Relaxed surfaces of BaGaBi2 (Cmcm)

Miller indices refer to the conventional cell with roughly a = 4.7 Å, b = 24.9 Å, c = 4.6 Å. A slab's termination, or an adsorbate's site, needn't be the most stable one. Unless it was free, the lattice is the bulk crystal's, which may come from another functional.

A (130) slab (6 Ba, 12 Bi and 6 Ga atoms), relaxed in r2SCAN+rVV10 with the first 10 atoms held:
24
Lattice="4.646 0 0 0 14.728 0 0 0 27.2676" pbc="T T F"
Ga 3.485 2.525 11.394
Ga 1.162 1.564 11.887
Bi 3.485 4.979 12.653
Bi 3.485 9.749 12.725
Ba 3.485 13.618 13.258
Ba 1.162 7.244 14.009
Bi 1.162 11.112 14.543
Bi 1.162 1.154 14.615
Ga 3.485 4.569 15.381
Ga 1.162 3.609 15.873
Bi 3.485 2.681 8.39
Bi 3.485 7.766 8.594
Ga 1.162 1.283 9.082
Ba 3.485 11.297 9.384
Ba 1.162 5.056 9.957
Bi 1.162 8.677 10.409
Bi 1.162 13.702 10.505
Bi 3.485 7.159 16.763
Bi 3.485 12.185 16.859
Ba 3.485 1.077 17.311
Ba 1.162 9.564 17.884
Ga 3.485 4.85 18.186
Bi 1.162 13.095 18.674
Bi 1.162 3.452 18.878

A (171) slab (10 Ba, 20 Bi and 10 Ga atoms), relaxed in r2SCAN+rVV10 with the first 14 atoms held:
40
Lattice="6.4544 0 0 2.0234 17.2962 0 0 0 27.5008" pbc="T T F"
Ba 2.04 10.333 12.048
Bi 1.806 0.509 12.099
Ga 5.384 15.533 12.27
Ga 3.712 13.662 12.787
Ba 5.033 1.566 13.01
Bi 5.267 11.39 12.958
Bi 6.705 4.752 13.625
Bi 3.478 5.042 13.875
Ba 5.15 8.228 14.491
Bi 6.939 15.7 14.542
Ga 2.04 13.428 14.714
Ga 6.822 11.558 15.231
Bi 1.923 9.286 15.402
Ba 3.712 16.758 15.453
Ba 4.879 5.965 8.279
Bi 4.779 15.345 8.435
Bi 6.964 8.813 8.676
Bi 3.633 9.161 9.005
Bi 4.494 2.475 9.095
Ga 2.326 0.61 9.302
Ga 6.253 0.43 9.631
Ba 5.694 12.193 9.591
Bi 2.576 13.786 10.179
Ga 6.95 15.672 10.287
Ba 1.607 3.701 10.645
Bi 6.658 7.093 11.246
Bi 3.446 7.027 11.282
Bi 6.737 2.767 16.219
Bi 3.524 2.701 16.255
Ba 2.121 6.094 16.856
Ga 5.257 11.419 17.213
Bi 3.176 13.305 17.321
Ga 3.93 9.364 17.87
Ba 6.512 14.897 17.91
Ga 1.402 9.185 18.198
Bi 5.689 7.319 18.406
Bi 0.095 0.634 18.496
Bi 3.219 0.982 18.824
Bi 7.427 11.746 19.066
Ba 5.304 3.829 19.222
